Relaxed structures from a DFT study of a vacancy of Si next to interstitial Li in Si (Fd-3m)

They can include metastable forms and reference structures, such as a clean host or a free molecule. Learned potentials proposed many of the starting structures, and made any amorphous part.

A periodic cell (LiSi215, charge +1, net moment 2 μB), relaxed in HSE06:
216
Lattice="16.3327 0 0 0 0 16.3327 0 -16.3327 0" pbc="T T T"
Si 6.018 -4.659 0.463
Si 0.678 -15.651 0.676
Si 6.126 -15.652 0.676
Si 11.573 -15.65 0.678
Si 3.4 -12.939 0.678
Si 8.846 -12.935 0.681
Si 14.28 -12.921 0.681
Si 0.676 -10.214 0.678
Si 6.118 -10.232 0.675
Si 11.543 -10.184 0.69
Si 3.389 -7.492 0.676
Si 14.294 -7.487 0.681
Si 8.797 -7.438 0.73
Si 0.679 -4.767 0.675
Si 11.592 -4.759 0.675
Si 3.4 -2.041 0.664
Si 8.851 -2.03 0.676
Si 14.298 -2.04 0.678
Si 4.763 -14.297 2.038
Si 10.212 -14.293 2.04
Si 15.647 -14.288 2.038
Si 2.024 -11.592 2.035
Si 7.484 -11.58 2.043
Si 12.916 -11.557 2.047
Si 4.717 -8.906 2.015
Si 15.652 -8.852 2.04
Si 2.034 -6.133 2.036
Si 12.939 -6.125 2.043
Si 4.772 -3.413 2.032
Si 10.265 -3.358 2.015
Si 15.656 -3.404 2.038
Si 2.041 -0.682 2.038
Si 7.492 -0.675 2.036
Si 12.952 -0.665 2.035
Si 10.17 -8.81 2.072
Li 7.084 -5.726 2.443
Si 3.408 -15.662 3.398
Si 8.852 -15.652 3.402
Si 14.304 -15.65 3.405
Si 0.676 -12.945 3.405
Si 6.125 -12.941 3.403
Si 11.574 -12.937 3.404
Si 3.373 -10.246 3.408
Si 8.852 -10.232 3.409
Si 14.296 -10.215 3.404
Si 0.679 -7.493 3.402
Si 11.591 -7.493 3.409
Si 3.409 -4.782 3.387
Si 14.3 -4.766 3.403
Si 6.141 -2.05 3.387
Si 0.689 -2.049 3.398
Si 11.605 -2.014 3.408
Si 6.018 -7.705 3.509
Si 9.064 -4.659 3.509
Si 2.045 -14.303 4.761
Si 7.489 -14.297 4.764
Si 12.937 -14.295 4.764
Si 4.764 -11.582 4.763
Si 10.218 -11.583 4.77
Si 15.655 -11.578 4.764
Si 2.038 -8.856 4.76
Si 7.513 -8.906 4.81
Si 12.942 -8.859 4.77
Si 10.265 -6.154 4.81
Si 4.772 -6.136 4.755
Si 15.656 -6.13 4.764
Si 2.054 -3.412 4.756
Si 7.495 -3.413 4.755
Si 12.942 -3.405 4.763
Si 4.772 -0.695 4.756
Si 10.215 -0.679 4.76
Si 15.662 -0.686 4.761
Si 0.685 -15.659 6.124
Si 6.129 -15.662 6.119
Si 11.575 -15.653 6.128
Si 3.403 -12.942 6.125
Si 8.85 -12.939 6.128
Si 14.293 -12.934 6.129
Si 0.68 -10.216 6.128
Si 11.574 -10.214 6.127
Si 3.4 -7.505 6.127
Si 8.851 -7.492 6.138
Si 14.298 -7.491 6.128
Si 0.689 -4.77 6.119
Si 6.141 -4.782 6.118
Si 3.41 -2.051 6.118
Si 8.864 -2.041 6.127
Si 14.301 -2.043 6.125
Si 6.119 -10.246 6.154
Si 11.605 -4.76 6.154
Si 4.766 -14.303 7.482
Si 10.213 -14.294 7.489
Si 15.656 -14.296 7.485
Si 2.043 -11.577 7.484
Si 7.492 -11.592 7.504
Si 12.932 -11.573 7.491
Si 4.767 -8.856 7.489
Si 10.215 -8.856 7.492
Si 15.653 -8.854 7.489
Si 2.041 -6.13 7.486
Si 7.492 -6.133 7.493
Si 12.951 -6.133 7.503
Si 4.772 -3.412 7.474
Si 10.215 -3.408 7.489
Si 15.662 -3.407 7.482
Si 2.047 -0.688 7.48
Si 7.489 -0.682 7.486
Si 12.936 -0.684 7.484
Si 3.403 -15.659 8.842
Si 8.852 -15.651 8.849
Si 14.294 -15.654 8.847
Si 0.68 -12.935 8.847
Si 3.4 -10.216 8.848
Si 0.678 -7.493 8.85
Si 6.126 -7.493 8.849
Si 3.408 -4.77 8.839
Si 8.852 -4.767 8.849
Si 0.685 -2.044 8.842
Si 6.129 -2.049 8.839
Si 11.575 -2.04 8.848
Si 6.122 -12.945 8.851
Si 11.57 -12.93 8.853
Si 8.849 -10.214 8.851
Si 14.289 -10.211 8.853
Si 11.573 -7.49 8.851
Si 14.304 -4.763 8.851
Si 2.042 -14.296 10.204
Si 7.489 -14.288 10.213
Si 12.932 -14.292 10.209
Si 4.763 -11.578 10.205
Si 10.209 -11.568 10.216
Si 15.651 -11.573 10.209
Si 2.038 -8.854 10.207
Si 7.487 -8.852 10.208
Si 12.927 -8.85 10.216
Si 4.763 -6.13 10.204
Si 10.212 -6.128 10.208
Si 15.647 -6.13 10.213
Si 2.045 -3.407 10.198
Si 7.489 -3.404 10.204
Si 12.937 -3.404 10.205
Si 4.767 -0.686 10.198
Si 10.213 -0.679 10.207
Si 15.656 -0.683 10.204
Si 0.68 -15.654 11.566
Si 6.122 -15.65 11.556
Si 11.57 -15.648 11.571
Si 3.399 -12.934 11.567
Si 8.846 -12.921 11.58
Si 14.289 -12.93 11.571
Si 0.675 -10.211 11.571
Si 6.123 -10.215 11.564
Si 11.564 -10.205 11.58
Si 3.4 -7.491 11.562
Si 8.846 -7.487 11.566
Si 14.28 -7.487 11.58
Si 0.676 -4.763 11.556
Si 6.125 -4.766 11.56
Si 11.574 -4.764 11.564
Si 3.403 -2.043 11.559
Si 8.85 -2.04 11.562
Si 14.293 -2.04 11.567
Si 4.763 -14.295 12.923
Si 10.209 -14.285 12.933
Si 15.651 -14.292 12.928
Si 2.036 -11.573 12.928
Si 7.48 -11.557 12.944
Si 12.926 -11.567 12.934
Si 4.757 -8.859 12.918
Si 10.198 -8.839 12.943
Si 15.644 -8.85 12.933
Si 2.024 -6.133 12.909
Si 7.484 -6.125 12.921
Si 12.916 -6.121 12.944
Si 4.764 -3.405 12.918
Si 10.218 -3.398 12.918
Si 15.655 -3.404 12.923
Si 2.043 -0.684 12.924
Si 7.493 -0.665 12.908
Si 12.932 -0.677 12.928
Si 3.4 -15.653 14.285
Si 8.849 -15.65 14.287
Si 14.289 -15.648 14.29
Si 0.675 -12.93 14.29
Si 6.123 -12.937 14.286
Si 11.564 -12.92 14.296
Si 3.4 -10.214 14.286
Si 8.838 -10.184 14.317
Si 14.28 -10.205 14.296
Si 0.676 -7.49 14.287
Si 6.118 -7.493 14.269
Si 11.543 -7.479 14.317
Si 3.374 -4.76 14.255
Si 8.852 -4.759 14.268
Si 14.296 -4.764 14.286
Si 0.68 -2.04 14.285
Si 6.119 -2.014 14.255
Si 11.574 -2.041 14.286
Si 2.038 -14.294 15.647
Si 7.487 -14.293 15.648
Si 4.757 -11.583 15.642
Si 2.035 -8.856 15.645
Si 4.717 -6.154 15.595
Si 15.652 -6.128 15.648
Si 2.038 -3.408 15.645
Si 7.513 -3.358 15.595
Si 12.942 -3.398 15.642
Si 4.767 -0.679 15.645
Si 10.215 -0.676 15.645
Si 15.653 -0.679 15.647
Si 12.927 -14.285 15.651
Si 10.198 -11.557 15.662
Si 15.644 -11.568 15.651
Si 7.455 -8.81 15.69
Si 12.917 -8.839 15.662
Si 10.17 -6.096 15.69

A periodic cell (LiSi215, charge -2, net moment 1 μB), relaxed in HSE06:
216
Lattice="16.3327 0 0 0 0 16.3327 0 -16.3327 0" pbc="T T T"
Si 0.682 -15.656 0.679
Si 6.123 -15.651 0.679
Si 11.575 -15.655 0.682
Si 3.398 -12.923 0.683
Si 8.846 -12.928 0.679
Si 14.29 -12.926 0.683
Si 0.663 -10.185 0.698
Si 6.118 -10.203 0.683
Si 11.567 -10.202 0.679
Si 3.38 -7.468 0.698
Si 8.851 -7.488 0.679
Si 14.237 -7.456 0.71
Si 6.121 -4.763 0.683
Si 11.563 -4.811 0.668
Si 0.652 -4.71 0.709
Si 3.397 -2.04 0.679
Si 8.849 -2.047 0.682
Si 14.339 -2.035 0.668
Si 4.77 -14.28 2.041
Si 10.21 -14.29 2.038
Si 15.654 -14.292 2.04
Si 2.036 -11.558 2.043
Si 7.475 -11.575 2.041
Si 12.932 -11.56 2.043
Si 4.753 -8.841 2.043
Si 7.487 -6.126 2.04
Si 4.755 -3.404 2.043
Si 10.217 -3.423 2.021
Si 7.485 -0.682 2.038
Si 12.951 -0.69 2.021
Si 10.187 -8.868 2.052
Si 15.639 -8.805 2.055
Si 2 -6.111 2.055
Si 12.897 -6.097 2.069
Si 15.626 -3.369 2.067
Si 2.063 -0.66 2.052
Si 14.294 -15.658 3.4
Si 3.419 -15.635 3.399
Si 8.841 -15.646 3.399
Si 0.678 -12.926 3.403
Si 6.125 -12.93 3.402
Si 11.571 -12.928 3.401
Si 3.405 -10.21 3.41
Si 8.83 -10.224 3.399
Si 14.289 -10.191 3.404
Si 6.121 -7.484 3.403
Si 11.563 -7.498 3.355
Si 3.386 -4.762 3.404
Si 8.853 -4.766 3.4
Li 14.283 -4.754 3.411
Si 0.693 -2.035 3.355
Si 6.122 -2.043 3.401
Si 11.565 -2.037 3.376
Si 0.651 -7.456 3.456
Si 10.217 -6.145 4.743
Si 10.206 -0.679 4.747
Si 15.672 -0.69 4.743
Si 2.044 -14.289 4.762
Si 7.484 -14.29 4.762
Si 12.935 -14.292 4.759
Si 4.767 -11.572 4.763
Si 10.209 -11.566 4.764
Si 15.65 -11.56 4.762
Si 2.038 -8.843 4.751
Si 7.483 -8.849 4.762
Si 12.933 -8.82 4.761
Si 4.755 -6.123 4.762
Si 15.625 -6.098 4.796
Si 2.015 -3.405 4.761
Si 7.487 -3.407 4.759
Si 4.761 -0.682 4.763
Si 12.834 -3.308 4.86
Si 0.679 -15.655 6.119
Si 6.128 -15.657 6.123
Si 11.577 -15.662 6.116
Si 3.404 -12.93 6.126
Si 8.852 -12.933 6.123
Si 14.293 -12.928 6.123
Si 0.681 -10.202 6.127
Si 6.124 -10.209 6.126
Si 11.579 -10.198 6.114
Si 3.397 -7.487 6.127
Si 8.849 -7.484 6.119
Si 14.338 -7.498 6.131
Si 0.693 -4.811 6.131
Si 6.122 -4.765 6.123
Si 11.564 -4.79 6.129
Si 3.393 -2.052 6.114
Si 8.857 -2.05 6.116
Si 14.317 -2.038 6.129
Si 4.766 -14.294 7.484
Si 10.214 -14.299 7.48
Si 15.655 -14.29 7.484
Si 2.041 -11.567 7.484
Si 7.489 -11.571 7.484
Si 12.93 -11.566 7.485
Si 15.641 -8.868 7.506
Si 4.761 -8.846 7.484
Si 10.212 -8.846 7.482
Si 2.063 -6.114 7.506
Si 7.484 -6.128 7.484
Si 12.95 -6.145 7.477
Si 4.761 -3.403 7.485
Si 10.206 -3.419 7.488
Si 15.672 -3.423 7.476
Si 2.041 -0.684 7.482
Si 7.494 -0.686 7.48
Si 12.946 -0.679 7.487
Si 3.402 -15.655 8.844
Si 8.851 -15.656 8.842
Si 0.682 -12.928 8.848
Si 6.126 -12.931 8.846
Si 11.571 -12.933 8.842
Si 3.4 -10.206 8.848
Si 8.85 -10.208 8.844
Si 0.682 -7.488 8.843
Si 6.123 -7.487 8.848
Si 11.575 -7.484 8.844
Si 14.294 -4.766 8.841
Si 0.679 -2.047 8.844
Si 6.128 -2.044 8.842
Si 11.577 -2.05 8.837
Si 14.295 -15.646 8.853
Si 14.295 -10.224 8.864
Si 3.419 -4.767 8.864
Si 8.841 -4.768 8.853
Si 2.043 -14.292 10.207
Si 7.488 -14.294 10.205
Si 12.931 -14.29 10.209
Si 4.763 -11.568 10.208
Si 10.21 -11.571 10.205
Si 15.653 -11.575 10.219
Si 2.039 -8.844 10.211
Si 7.487 -8.848 10.207
Si 12.931 -8.849 10.21
Si 4.77 -6.126 10.219
Si 10.21 -6.128 10.209
Si 15.654 -6.126 10.207
Si 2.044 -3.404 10.21
Si 7.484 -3.404 10.209
Si 12.935 -3.407 10.207
Si 4.766 -0.682 10.205
Si 10.214 -0.686 10.2
Si 15.655 -0.682 10.209
Si 0.682 -15.651 11.57
Si 6.126 -15.653 11.568
Si 11.571 -15.657 11.566
Si 3.401 -12.928 11.571
Si 8.848 -12.931 11.568
Si 14.291 -12.93 11.568
Si 0.678 -10.203 11.576
Si 6.123 -10.206 11.571
Si 11.568 -10.209 11.569
Si 3.398 -7.483 11.576
Si 8.846 -7.487 11.571
Si 14.29 -7.484 11.573
Si 0.678 -4.763 11.573
Si 6.125 -4.764 11.568
Si 11.571 -4.765 11.571
Si 3.404 -2.04 11.569
Si 8.852 -2.044 11.566
Si 14.293 -2.043 11.571
Si 4.763 -14.291 12.931
Si 10.21 -14.294 12.928
Si 15.653 -14.28 12.924
Si 2.04 -11.565 12.934
Si 7.486 -11.568 12.931
Si 12.931 -11.572 12.927
Si 4.759 -8.845 12.934
Si 10.21 -8.846 12.932
Si 15.651 -8.841 12.94
Si 2.036 -6.123 12.94
Si 7.474 -6.126 12.924
Si 12.932 -6.123 12.938
Si 4.767 -3.404 12.927
Si 10.209 -3.403 12.933
Si 15.65 -3.404 12.938
Si 2.041 -0.682 12.932
Si 7.489 -0.682 12.928
Si 12.93 -0.682 12.933
Si 3.4 -15.651 14.293
Si 8.85 -15.655 14.291
Si 14.295 -15.635 14.274
Si 0.678 -12.923 14.296
Si 6.123 -12.928 14.293
Si 11.568 -12.93 14.29
Si 3.395 -10.2 14.298
Si 8.845 -10.206 14.293
Si 14.283 -10.21 14.289
Si 0.663 -7.468 14.314
Si 6.118 -7.483 14.296
Si 11.567 -7.487 14.297
Si 3.405 -4.756 14.288
Si 8.83 -4.767 14.275
Si 14.289 -4.762 14.307
Si 11.579 -2.052 14.301
Si 0.682 -2.04 14.297
Si 6.125 -2.04 14.29
Si 12.931 -14.289 15.65
Si 10.187 -6.114 15.631
Si 7.483 -3.404 15.65
Si 15.641 -0.66 15.631
Si 2.039 -14.288 15.655
Si 7.487 -14.292 15.651
Si 4.759 -11.565 15.653
Si 10.21 -11.567 15.653
Si 15.651 -11.558 15.658
Si 2.032 -8.837 15.662
Si 7.483 -8.844 15.655
Si 12.942 -8.843 15.656
Si 4.753 -6.123 15.658
Si 15.639 -6.111 15.694
Si 2.038 -3.415 15.655
Si 12.933 -3.405 15.679
Si 4.762 -0.682 15.653
Si 10.212 -0.684 15.653

A periodic cell (LiSi215, net moment 3 μB), relaxed in HSE06:
216
Lattice="16.3327 0 0 0 0 16.3327 0 -16.3327 0" pbc="T T T"
Si 8.923 -7.561 0.605
Si 6.033 -4.672 0.591
Si 0.674 -15.645 0.681
Si 6.122 -15.648 0.682
Si 11.568 -15.648 0.682
Si 3.399 -12.929 0.682
Si 8.845 -12.929 0.682
Si 14.293 -12.931 0.681
Si 0.677 -10.207 0.682
Si 6.124 -10.209 0.682
Si 11.578 -10.217 0.684
Si 3.397 -7.483 0.683
Si 14.29 -7.484 0.682
Si 0.677 -4.761 0.682
Si 11.57 -4.762 0.682
Si 3.387 -2.026 0.684
Si 8.844 -2.035 0.683
Si 14.29 -2.038 0.682
Si 4.761 -14.289 2.043
Si 10.207 -14.288 2.043
Si 15.65 -14.288 2.043
Si 2.03 -11.576 2.042
Si 7.484 -11.569 2.044
Si 12.936 -11.575 2.045
Si 4.746 -8.86 2.038
Si 10.218 -8.857 2.047
Si 15.65 -8.845 2.043
Si 2.037 -6.122 2.043
Si 12.93 -6.122 2.044
Si 4.747 -3.385 2.048
Si 10.222 -3.385 2.038
Si 15.65 -3.399 2.043
Si 2.03 -0.669 2.045
Si 7.484 -0.675 2.043
Si 12.938 -0.668 2.042
Li 7.473 -6.112 2.053
Si 3.399 -15.649 3.405
Si 8.845 -15.648 3.405
Si 14.293 -15.645 3.406
Si 0.674 -12.932 3.406
Si 6.122 -12.929 3.405
Si 11.568 -12.929 3.405
Si 3.387 -10.219 3.403
Si 8.845 -10.209 3.404
Si 14.29 -10.207 3.405
Si 0.677 -7.484 3.405
Si 11.57 -7.483 3.404
Si 3.397 -4.762 3.404
Si 14.29 -4.761 3.405
Si 0.677 -2.038 3.405
Si 6.124 -2.036 3.404
Si 11.58 -2.026 3.403
Si 6.034 -7.574 3.493
Si 8.936 -4.673 3.493
Si 2.039 -14.288 4.766
Si 7.484 -14.289 4.766
Si 12.928 -14.289 4.766
Si 4.763 -11.566 4.765
Si 10.206 -11.568 4.766
Si 15.65 -11.567 4.766
Si 7.489 -8.86 4.781
Si 2.04 -8.843 4.765
Si 12.929 -8.845 4.766
Si 4.747 -6.118 4.78
Si 10.222 -6.128 4.781
Si 15.65 -6.122 4.766
Si 2.039 -3.4 4.766
Si 7.479 -3.386 4.78
Si 12.927 -3.401 4.765
Si 4.761 -0.677 4.766
Si 10.205 -0.679 4.765
Si 15.65 -0.678 4.766
Si 11.567 -15.65 6.127
Si 0.679 -15.65 6.127
Si 6.122 -15.649 6.128
Si 3.401 -12.927 6.127
Si 8.845 -12.929 6.128
Si 14.289 -12.927 6.127
Si 0.679 -10.205 6.127
Si 6.124 -10.219 6.14
Si 11.566 -10.205 6.126
Si 3.388 -7.482 6.14
Si 8.844 -7.483 6.13
Si 14.29 -7.484 6.128
Si 0.677 -4.761 6.128
Si 6.124 -4.762 6.13
Si 11.58 -4.762 6.14
Si 3.401 -2.04 6.126
Si 8.844 -2.026 6.14
Si 14.288 -2.039 6.127
Si 4.761 -14.288 7.488
Si 10.207 -14.289 7.488
Si 15.65 -14.289 7.488
Si 2.04 -11.566 7.487
Si 7.485 -11.576 7.497
Si 12.928 -11.566 7.488
Si 4.763 -8.843 7.487
Si 10.206 -8.845 7.489
Si 15.65 -8.845 7.488
Si 2.03 -6.121 7.497
Si 7.484 -6.122 7.491
Si 12.938 -6.124 7.497
Si 4.761 -3.4 7.488
Si 10.205 -3.401 7.487
Si 15.65 -3.399 7.488
Si 2.04 -0.678 7.487
Si 7.482 -0.669 7.497
Si 12.927 -0.679 7.487
Si 3.4 -15.65 8.848
Si 14.289 -15.65 8.849
Si 0.679 -12.927 8.849
Si 11.568 -12.927 8.849
Si 3.401 -10.205 8.848
Si 14.289 -10.206 8.849
Si 3.399 -4.761 8.85
Si 0.679 -2.038 8.848
Si 6.122 -2.038 8.85
Si 11.567 -2.039 8.848
Si 8.846 -15.645 8.853
Si 6.121 -12.932 8.853
Si 8.845 -10.207 8.85
Si 0.674 -7.485 8.853
Si 6.122 -7.484 8.85
Si 11.568 -7.484 8.85
Si 8.845 -4.761 8.85
Si 14.293 -4.759 8.853
Si 2.039 -14.289 10.21
Si 7.484 -14.288 10.21
Si 12.928 -14.289 10.21
Si 4.761 -11.567 10.21
Si 10.207 -11.567 10.21
Si 15.65 -11.567 10.21
Si 2.039 -8.845 10.21
Si 7.484 -8.845 10.21
Si 12.928 -8.845 10.21
Si 4.761 -6.122 10.21
Si 10.207 -6.122 10.21
Si 15.65 -6.122 10.21
Si 2.039 -3.399 10.21
Si 7.484 -3.399 10.21
Si 12.928 -3.399 10.21
Si 4.761 -0.678 10.21
Si 10.207 -0.678 10.21
Si 15.65 -0.678 10.21
Si 0.679 -15.65 11.571
Si 6.121 -15.645 11.567
Si 11.568 -15.65 11.571
Si 3.4 -12.927 11.571
Si 8.846 -12.931 11.567
Si 14.289 -12.927 11.571
Si 0.678 -10.206 11.571
Si 6.122 -10.207 11.57
Si 11.567 -10.205 11.572
Si 3.399 -7.484 11.57
Si 8.845 -7.484 11.57
Si 14.293 -7.485 11.567
Si 0.674 -4.759 11.567
Si 6.122 -4.761 11.57
Si 11.568 -4.761 11.57
Si 3.401 -2.039 11.571
Si 8.845 -2.038 11.57
Si 14.289 -2.038 11.571
Si 4.761 -14.289 12.932
Si 10.207 -14.288 12.932
Si 15.65 -14.289 12.932
Si 2.04 -11.566 12.932
Si 7.482 -11.575 12.923
Si 12.927 -11.566 12.933
Si 4.761 -8.845 12.931
Si 10.205 -8.843 12.933
Si 15.65 -8.845 12.932
Si 2.03 -6.124 12.922
Si 7.484 -6.122 12.93
Si 12.936 -6.121 12.923
Si 4.763 -3.401 12.933
Si 10.206 -3.4 12.931
Si 15.65 -3.399 12.932
Si 2.04 -0.679 12.932
Si 7.485 -0.668 12.922
Si 12.928 -0.678 12.932
Si 3.401 -15.65 14.293
Si 8.845 -15.648 14.292
Si 14.289 -15.65 14.292
Si 0.678 -12.927 14.292
Si 6.122 -12.929 14.292
Si 11.567 -12.927 14.293
Si 3.401 -10.205 14.293
Si 8.843 -10.217 14.281
Si 14.288 -10.205 14.293
Si 0.677 -7.484 14.292
Si 6.124 -7.483 14.29
Si 11.578 -7.482 14.281
Si 3.387 -4.762 14.28
Si 8.845 -4.762 14.29
Si 14.29 -4.761 14.292
Si 0.679 -2.039 14.293
Si 6.124 -2.026 14.28
Si 11.566 -2.04 14.293
Si 7.48 -8.857 15.642
Si 4.746 -6.128 15.638
Si 10.218 -6.119 15.642
Si 7.489 -3.385 15.638
Si 2.039 -14.289 15.653
Si 7.484 -14.288 15.653
Si 12.928 -14.288 15.653
Si 4.761 -11.568 15.654
Si 10.205 -11.565 15.655
Si 15.65 -11.567 15.653
Si 2.038 -8.845 15.654
Si 12.927 -8.843 15.655
Si 15.65 -6.122 15.653
Si 2.04 -3.401 15.655
Si 12.929 -3.4 15.654
Si 4.763 -0.679 15.655
Si 10.206 -0.677 15.654
Si 15.65 -0.678 15.653

A periodic cell (LiSi215, charge -1, net moment 2 μB), relaxed in HSE06:
216
Lattice="16.3327 0 0 0 0 16.3327 0 -16.3327 0" pbc="T T T"
Si 8.955 -7.608 0.558
Si 6.119 -15.653 0.678
Si 0.676 -15.649 0.68
Si 11.568 -15.649 0.678
Si 3.398 -12.929 0.682
Si 8.841 -12.93 0.683
Si 14.297 -12.932 0.68
Si 0.688 -10.202 0.682
Si 6.109 -10.199 0.701
Si 11.576 -10.221 0.688
Si 3.44 -7.475 0.691
Si 14.292 -7.485 0.681
Si 0.689 -4.766 0.682
Si 6.187 -4.751 0.668
Si 11.566 -4.765 0.681
Si 3.401 -2.04 0.688
Si 8.826 -2.041 0.659
Si 14.292 -2.042 0.68
Si 4.761 -14.291 2.041
Si 10.206 -14.291 2.041
Si 15.652 -14.291 2.041
Si 2.036 -11.572 2.047
Si 7.482 -11.567 2.044
Si 12.939 -11.579 2.044
Si 15.655 -8.845 2.043
Si 2.058 -6.125 2.041
Li 7.579 -6.122 2.041
Si 12.929 -6.125 2.041
Si 4.784 -3.422 1.993
Si 10.211 -3.379 2.024
Si 15.655 -3.405 2.039
Si 2.036 -0.677 2.035
Si 7.482 -0.682 2.039
Si 12.939 -0.67 2.038
Si 10.211 -8.87 2.059
Si 4.785 -8.826 2.09
Si 3.398 -15.653 3.401
Si 8.842 -15.652 3.399
Si 14.297 -15.65 3.403
Si 0.676 -12.932 3.402
Si 6.119 -12.928 3.404
Si 11.568 -12.932 3.405
Si 3.401 -10.209 3.395
Si 8.827 -10.208 3.424
Si 14.292 -10.207 3.403
Si 0.689 -7.484 3.4
Si 6.189 -7.496 3.413
Si 11.566 -7.485 3.401
Si 3.44 -4.774 3.392
Si 14.292 -4.764 3.402
Si 0.688 -2.047 3.401
Si 6.109 -2.05 3.381
Si 11.576 -2.028 3.394
Si 8.957 -4.64 3.526
Si 4.784 -6.174 4.744
Si 2.06 -3.418 4.748
Si 2.037 -14.294 4.763
Si 7.482 -14.291 4.763
Si 12.929 -14.295 4.764
Si 4.758 -11.568 4.767
Si 10.203 -11.571 4.763
Si 15.651 -11.569 4.765
Si 7.44 -8.876 4.793
Si 2.046 -8.848 4.765
Si 12.927 -8.847 4.764
Si 10.212 -6.142 4.787
Si 15.655 -6.127 4.761
Si 7.458 -3.383 4.783
Si 12.921 -3.408 4.758
Si 4.763 -0.686 4.756
Si 10.201 -0.683 4.76
Si 15.654 -0.688 4.76
Si 0.677 -15.656 6.123
Si 6.12 -15.654 6.121
Si 11.566 -15.656 6.122
Si 3.398 -12.932 6.123
Si 8.844 -12.933 6.128
Si 14.288 -12.931 6.125
Si 0.681 -10.207 6.123
Si 11.564 -10.208 6.125
Si 3.401 -7.478 6.126
Si 8.826 -7.507 6.125
Si 14.292 -7.486 6.124
Si 0.688 -4.765 6.119
Si 6.109 -4.784 6.116
Si 11.576 -4.772 6.137
Si 3.403 -2.047 6.119
Si 8.837 -2.031 6.135
Si 14.287 -2.047 6.119
Si 6.125 -10.24 6.157
Si 4.76 -14.293 7.485
Si 10.206 -14.294 7.485
Si 15.65 -14.293 7.485
Si 2.04 -11.569 7.486
Si 7.482 -11.59 7.507
Si 12.927 -11.569 7.485
Si 4.758 -8.851 7.485
Si 10.203 -8.847 7.488
Si 15.651 -8.848 7.486
Si 2.036 -6.131 7.489
Si 7.482 -6.127 7.483
Si 12.939 -6.128 7.496
Si 4.763 -3.41 7.48
Si 10.201 -3.406 7.483
Si 15.654 -3.406 7.478
Si 2.041 -0.685 7.481
Si 7.48 -0.671 7.495
Si 12.928 -0.684 7.482
Si 3.399 -15.655 8.844
Si 14.287 -15.653 8.845
Si 0.678 -12.93 8.847
Si 11.566 -12.93 8.847
Si 3.398 -10.207 8.849
Si 14.288 -10.208 8.847
Si 0.676 -7.486 8.849
Si 6.119 -7.488 8.845
Si 11.568 -7.488 8.849
Si 3.398 -4.765 8.845
Si 8.841 -4.767 8.846
Si 14.297 -4.763 8.848
Si 0.677 -2.043 8.842
Si 6.12 -2.044 8.844
Si 11.566 -2.043 8.842
Si 8.845 -15.648 8.85
Si 6.12 -12.94 8.857
Si 8.844 -10.211 8.85
Si 2.04 -14.291 10.208
Si 7.482 -14.291 10.208
Si 12.927 -14.291 10.208
Si 4.76 -11.568 10.21
Si 10.206 -11.568 10.21
Si 15.65 -11.568 10.209
Si 2.037 -8.847 10.21
Si 7.482 -8.846 10.208
Si 12.929 -8.847 10.211
Si 4.761 -6.125 10.208
Si 10.206 -6.125 10.208
Si 15.652 -6.125 10.208
Si 2.037 -3.402 10.205
Si 7.482 -3.403 10.207
Si 12.929 -3.402 10.204
Si 4.76 -0.681 10.206
Si 10.207 -0.681 10.205
Si 15.65 -0.681 10.206
Si 0.678 -15.652 11.568
Si 11.566 -15.652 11.569
Si 6.12 -15.642 11.558
Si 3.399 -12.927 11.571
Si 8.845 -12.934 11.565
Si 14.287 -12.928 11.57
Si 0.677 -10.207 11.573
Si 6.12 -10.205 11.571
Si 11.566 -10.206 11.573
Si 3.398 -7.484 11.57
Si 8.842 -7.483 11.569
Si 14.297 -7.486 11.567
Si 0.676 -4.763 11.566
Si 6.119 -4.762 11.57
Si 11.568 -4.761 11.566
Si 3.398 -2.042 11.566
Si 8.844 -2.038 11.565
Si 14.288 -2.041 11.568
Si 4.76 -14.289 12.931
Si 10.206 -14.288 12.931
Si 15.65 -14.289 12.93
Si 2.041 -11.564 12.934
Si 7.48 -11.578 12.921
Si 12.928 -11.565 12.933
Si 4.763 -8.839 12.935
Si 10.201 -8.843 12.933
Si 15.654 -8.843 12.937
Si 2.036 -6.119 12.926
Si 7.482 -6.122 12.932
Si 12.939 -6.121 12.919
Si 4.758 -3.398 12.93
Si 10.203 -3.403 12.927
Si 15.651 -3.401 12.929
Si 2.039 -0.68 12.929
Si 7.482 -0.659 12.908
Si 12.927 -0.68 12.93
Si 14.288 -15.651 14.29
Si 3.398 -15.65 14.292
Si 8.844 -15.649 14.287
Si 0.677 -12.926 14.292
Si 6.12 -12.928 14.294
Si 11.566 -12.926 14.293
Si 3.403 -10.202 14.296
Si 8.837 -10.218 14.28
Si 14.287 -10.203 14.296
Si 0.688 -7.484 14.297
Si 6.109 -7.465 14.299
Si 11.576 -7.477 14.278
Si 3.401 -4.771 14.289
Si 14.292 -4.763 14.292
Si 8.827 -4.742 14.291
Si 0.681 -2.042 14.292
Si 6.125 -2.009 14.258
Si 11.564 -2.041 14.29
Si 7.458 -8.866 15.633
Si 10.211 -6.108 15.629
Si 7.441 -3.372 15.622
Si 4.758 -0.681 15.648
Si 2.037 -14.288 15.652
Si 7.482 -14.29 15.652
Si 12.929 -14.287 15.652
Si 4.763 -11.564 15.66
Si 10.201 -11.566 15.656
Si 15.654 -11.561 15.655
Si 2.06 -8.832 15.667
Si 12.921 -8.841 15.657
Si 4.784 -6.076 15.671
Si 15.655 -6.123 15.654
Si 2.046 -3.401 15.651
Si 12.926 -3.402 15.652
Si 10.203 -0.678 15.652
Si 15.651 -0.68 15.65
